Relaxed crystal structures

Rb2TeI6 (P4/mnc), relaxed in PBE:
{"group": "P4/mnc", "cell": {"a": 8.228, "c": 12.464}, "sites": [["Rb", "4d", 0, 0.5, 0.25], ["Te", "2a", 0, 0, 0], ["I", "4e", 0, 0, 0.2392], ["I", "8h", 0.1993, 0.3022, 0]]}

Cs2CeI6 (P4/mnc), relaxed in PBE:
{"group": "P4/mnc", "cell": {"a": 8.587, "c": 12.516}, "sites": [["Cs", "4d", 0, 0.5, 0.25], ["Ce", "2a", 0, 0, 0], ["I", "4e", 0, 0, 0.2432], ["I", "8h", 0.2131, 0.2816, 0]]}

Cs6OI2 (P4/mnc), relaxed in PBE:
{"group": "P4/mnc", "cell": {"a": 9.059, "c": 13.138}, "sites": [["I", "4d", 0, 0.5, 0.25], ["O", "2a", 0, 0, 0], ["Cs", "4e", 0, 0, 0.2299], ["Cs", "8h", 0.1471, 0.2892, 0]]}

Cs6SnI2 (P4/mnc), relaxed in PBE:
{"group": "P4/mnc", "cell": {"a": 10.964, "c": 12.559}, "sites": [["I", "4d", 0, 0.5, 0.25], ["Sn", "2a", 0, 0, 0], ["Cs", "4e", 0, 0, 0.2853], ["Cs", "8h", 0.1156, 0.3232, 0]]}

Cs2PdI6 (I4/mmm), relaxed in PBE:
{"group": "I4/mmm", "cell": {"a": 9.23, "c": 9.347}, "sites": [["Cs", "4d", 0, 0.5, 0.25], ["Pd", "2a", 0, 0, 0], ["I", "4e", 0, 0, 0.3462], ["I", "8h", 0.2039, 0.2039, 0]]}

Cs2SrI6 (P4/mnc), relaxed in PBE:
{"group": "P4/mnc", "cell": {"a": 10.22, "c": 10.825}, "sites": [["Cs", "4d", 0, 0.5, 0.25], ["Sr", "2a", 0, 0, 0], ["I", "4e", 0, 0, 0.376], ["I", "8h", 0.1512, 0.272, 0]]}
